Relaxed structures: Fm-3m Au(111) on Pnma GdAlO3(110)

13 cells of Au(111) on 2 of GdAlO3(110), with [13-4] along [001]; the film is strained by +0.1% and −0.5% in the plane and +0.3% along its normal. The learned potential PET-MAD placed the film on the substrate, for up to three pairs of terminations. DFT then relaxed up to 6 Å on each side of the interface, with the rest of the substrate held and the rest of the film rigid, and the same atoms of each slab alone.

The strained slab of Fm-3m Au(111) alone (Au65), relaxed in r2SCAN+rVV10:
65
Lattice="-10.4287 0 0 -5.2143 -9.0917 0 0 0 23.04" pbc="T T F"
Au -11.269 -9.01 6.759
Au -8.461 -8.311 6.759
Au -5.653 -7.611 6.759
Au -13.274 -6.912 6.759
Au -10.466 -6.213 6.759
Au -7.658 -5.513 6.76
Au -4.851 -4.813 6.758
Au -12.472 -4.115 6.758
Au -9.665 -3.416 6.759
Au -6.857 -2.715 6.759
Au -4.048 -2.016 6.758
Au -1.241 -1.317 6.758
Au -8.862 -0.618 6.759
Au -12.884 -8.526 9.167
Au -10.076 -7.827 9.167
Au -7.268 -7.128 9.167
Au -4.46 -6.428 9.167
Au -12.081 -5.729 9.167
Au -9.274 -5.029 9.167
Au -6.466 -4.33 9.167
Au -3.659 -3.631 9.167
Au -11.28 -2.931 9.167
Au -8.471 -2.232 9.167
Au -5.664 -1.532 9.167
Au -2.856 -0.833 9.167
Au -10.477 -0.134 9.167
Au -6.894 -8.743 11.526
Au -14.515 -8.044 11.526
Au -11.707 -7.344 11.526
Au -8.9 -6.645 11.526
Au -6.092 -5.946 11.526
Au -3.284 -5.246 11.526
Au -10.905 -4.547 11.526
Au -8.098 -3.848 11.526
Au -5.29 -3.148 11.526
Au -2.482 -2.449 11.526
Au -10.103 -1.75 11.526
Au -7.295 -1.05 11.526
Au -4.488 -0.351 11.526
Au -11.307 -8.977 13.904
Au -8.499 -8.278 13.904
Au -5.691 -7.578 13.904
Au -13.312 -6.879 13.904
Au -10.505 -6.179 13.904
Au -7.697 -5.48 13.904
Au -4.889 -4.781 13.904
Au -12.51 -4.081 13.904
Au -9.702 -3.382 13.904
Au -6.895 -2.683 13.904
Au -4.087 -1.983 13.904
Au -1.279 -1.284 13.904
Au -8.9 -0.585 13.904
Au -12.91 -8.506 16.341
Au -10.102 -7.806 16.341
Au -7.295 -7.107 16.341
Au -4.487 -6.408 16.341
Au -12.108 -5.708 16.341
Au -9.3 -5.009 16.341
Au -6.492 -4.309 16.341
Au -3.685 -3.61 16.341
Au -11.306 -2.911 16.341
Au -8.498 -2.211 16.341
Au -5.69 -1.512 16.341
Au -2.883 -0.813 16.341
Au -0.075 -0.113 16.341

The interface (Al36Au65Gd36O108), relaxed in r2SCAN+rVV10:
245
Lattice="-10.4287 0 0 -5.2143 -9.0917 0 0 0 44.8" pbc="T T F"
O -8.038 -0.488 6.572
O -2.824 -0.488 6.572
Gd -12.876 -7.48 6.795
Gd -7.662 -7.48 6.795
O -10.673 -7.515 6.972
O -5.459 -7.515 6.972
O -12.123 -5.355 7.186
O -6.909 -5.355 7.186
Al -10.584 -5.944 7.968
Al -5.369 -5.944 7.968
Al -7.847 -1.357 8.023
Al -2.632 -1.357 8.023
O -14.079 -6.851 8.579
O -8.865 -6.851 8.579
Gd -10.328 -8.76 8.8
Gd -5.113 -8.76 8.8
O -9.969 -4.431 8.774
O -4.755 -4.431 8.774
O -6.823 -2.531 8.846
O -1.609 -2.531 8.846
O -9.35 -1.684 8.921
O -4.135 -1.684 8.921
O -12.55 -9 9.037
O -7.335 -9 9.037
Gd -12.986 -4.615 9.052
Gd -7.772 -4.615 9.052
O -11.48 -6.618 9.41
O -6.266 -6.618 9.41
Al -10.444 -2.935 9.829
Al -5.229 -2.935 9.829
Al -13.018 -7.454 10.07
Al -7.804 -7.454 10.07
O -14.529 -8.363 10.74
O -9.314 -8.363 10.74
Gd -7.875 -1.312 10.936
Gd -2.661 -1.312 10.936
O -13.467 -5.903 11.007
O -8.252 -5.903 11.007
O -11.533 -4.059 10.996
O -6.318 -4.059 10.996
O -8.944 -3.298 11.056
O -3.729 -3.298 11.056
O -10.865 -1.476 11.123
O -5.651 -1.476 11.123
Gd -10.466 -6.05 11.309
Gd -5.252 -6.05 11.309
O -11.955 -8.099 11.464
O -6.741 -8.099 11.464
Al -10.445 -9.004 12.132
Al -5.231 -9.004 12.132
Al -7.821 -4.433 12.099
Al -2.606 -4.433 12.099
O -8.94 -0.799 12.872
O -3.725 -0.799 12.872
Gd -10.379 -2.813 13.025
Gd -5.165 -2.813 13.025
O -10.032 -7.436 13.134
O -4.817 -7.436 13.134
O -11.918 -5.565 13.181
O -6.704 -5.565 13.181
O -9.311 -4.857 13.221
O -4.096 -4.857 13.221
O -7.425 -2.986 13.267
O -2.21 -2.986 13.267
Gd -12.986 -7.609 13.376
Gd -7.772 -7.609 13.376
O -6.332 -0.531 13.529
O -1.118 -0.531 13.529
Al -10.429 -5.977 14.275
Al -5.214 -5.977 14.275
Al -7.822 -1.431 14.275
Al -2.607 -1.431 14.275
O -9.311 -2.331 15.021
O -4.096 -2.331 15.021
Gd -7.871 -4.345 15.174
Gd -2.657 -4.345 15.174
O -13.433 -8.969 15.283
O -8.218 -8.969 15.283
O -11.547 -7.097 15.33
O -6.332 -7.097 15.33
O -8.94 -6.389 15.369
O -3.725 -6.389 15.369
O -10.826 -4.518 15.416
O -5.611 -4.518 15.416
Gd -5.264 -0.049 15.525
Gd -0.05 -0.049 15.525
O -6.704 -2.063 15.678
O -1.489 -2.063 15.678
Al -13.036 -7.509 16.424
Al -7.822 -7.509 16.424
Al -10.429 -2.963 16.424
Al -5.214 -2.963 16.424
O -8.94 -3.864 17.17
O -3.725 -3.864 17.17
Gd -10.379 -5.877 17.323
Gd -5.165 -5.877 17.323
O -10.032 -1.409 17.432
O -4.817 -1.409 17.432
O -11.918 -8.629 17.479
O -6.704 -8.629 17.479
O -14.525 -7.921 17.518
O -9.311 -7.921 17.518
O -12.639 -6.05 17.565
O -7.425 -6.05 17.565
Gd -7.772 -1.581 17.674
Gd -2.558 -1.581 17.674
O -11.547 -3.595 17.827
O -6.332 -3.595 17.827
Al -10.429 -9.041 18.573
Al -5.214 -9.041 18.573
Al -7.822 -4.495 18.573
Al -2.607 -4.495 18.573
O -9.311 -5.396 19.319
O -4.096 -5.396 19.319
Gd -13.086 -7.409 19.472
Gd -7.871 -7.409 19.472
O -8.218 -2.941 19.581
O -3.004 -2.941 19.581
O -6.332 -1.07 19.628
O -1.118 -1.07 19.628
O -10.826 -7.582 19.714
O -5.611 -7.582 19.714
O -8.94 -0.361 19.667
O -3.725 -0.361 19.667
Gd -10.478 -3.114 19.823
Gd -5.264 -3.114 19.823
O -11.918 -5.127 19.976
O -6.704 -5.127 19.976
Al -10.421 -6.021 20.731
Al -5.214 -6.024 20.715
Al -7.816 -1.485 20.74
Al -2.607 -1.484 20.741
O -14.148 -6.892 21.432
O -8.929 -6.895 21.438
Gd -10.387 -8.977 21.59
Gd -5.193 -8.994 21.585
O -10.036 -4.461 21.751
O -4.827 -4.486 21.788
O -11.885 -2.579 21.772
O -6.672 -2.595 21.789
O -9.286 -1.906 21.843
O -7.421 -0.004 21.824
O -2.23 -0.006 21.83
Gd -12.99 -4.587 21.91
Gd -7.791 -4.597 21.923
O -4.075 -1.922 21.867
O -11.544 -6.662 22.122
O -6.368 -6.661 22.1
Al -13.035 -7.558 22.792
Al -7.845 -7.558 22.813
Al -10.418 -2.973 23.002
Al -5.218 -2.983 23.035
O -14.55 -8.37 23.472
O -9.341 -8.395 23.509
O -13.432 -6.003 23.837
Gd -7.89 -1.312 23.811
Gd -2.649 -1.335 23.813
O -8.277 -6.035 23.922
O -6.353 -4.179 23.946
O -11.557 -4.133 23.902
Gd -5.245 -6.175 23.976
O -8.884 -3.421 24.017
O -10.842 -1.438 23.991
Gd -10.573 -6.206 24.132
O -3.686 -3.445 24.076
O -5.647 -1.476 24.053
O -11.96 -8.207 24.278
O -6.737 -8.2 24.265
Al -12.986 -4.541 24.849
Al -10.281 -9.078 24.918
Al -15.519 -9.019 24.88
Al -7.824 -4.528 24.86
O -8.821 -0.587 25.67
O -3.539 -0.605 25.703
O -4.953 -7.387 25.836
O -10.188 -7.518 25.919
Gd -13.166 -7.619 26.142
Gd -7.946 -7.55 26.095
O -12.504 -5.452 26.212
O -7.662 -5.279 26.383
Au -6.806 -4.583 28.507
Au -6.047 -1.802 28.538
Au -3.239 -1.119 28.451
Au -0.425 -0.413 28.547
Au -10.457 -8.097 28.598
Au -4.033 -3.853 28.576
Au -11.64 -3.14 28.569
Au -8.859 -2.495 28.581
Au -4.824 -6.722 28.655
Au -12.448 -5.913 28.668
Au -9.646 -5.287 28.682
Au -13.226 -8.861 28.776
Au -7.611 -7.478 28.909
Au -14.921 -8.344 31.043
Au -12.082 -7.607 31.039
Au -3.662 -5.523 31.015
Au -11.286 -4.789 31.035
Au -8.454 -4.131 31.002
Au -5.678 -3.44 30.956
Au -2.875 -2.737 30.989
Au -10.457 -2.039 31.012
Au -4.859 -0.649 30.986
Au -9.308 -6.928 31.061
Au -6.452 -6.188 31.065
Au -7.654 -1.369 31.074
Au -2.059 -0.022 31.096
Au -8.944 -8.551 33.39
Au -6.137 -7.852 33.39
Au -13.758 -7.153 33.39
Au -10.95 -6.453 33.39
Au -8.142 -5.754 33.39
Au -5.334 -5.054 33.39
Au -2.527 -4.355 33.39
Au -10.148 -3.656 33.39
Au -7.34 -2.956 33.39
Au -4.532 -2.257 33.39
Au -1.724 -1.558 33.39
Au -9.346 -0.858 33.39
Au -6.538 -0.159 33.39
Au -13.357 -8.785 35.769
Au -10.549 -8.086 35.769
Au -7.741 -7.387 35.769
Au -4.934 -6.687 35.769
Au -12.555 -5.988 35.769
Au -9.747 -5.288 35.769
Au -6.939 -4.589 35.769
Au -4.131 -3.89 35.769
Au -11.753 -3.19 35.769
Au -8.945 -2.491 35.769
Au -6.137 -1.792 35.769
Au -3.329 -1.092 35.769
Au -0.521 -0.393 35.769
Au -7.339 -9.013 38.206
Au -14.96 -8.314 38.206
Au -12.153 -7.614 38.206
Au -9.345 -6.915 38.206
Au -6.537 -6.216 38.206
Au -3.729 -5.516 38.206
Au -11.35 -4.817 38.206
Au -8.543 -4.118 38.206
Au -5.735 -3.418 38.206
Au -2.927 -2.719 38.206
Au -10.548 -2.02 38.206
Au -7.74 -1.32 38.206
Au -4.933 -0.621 38.206
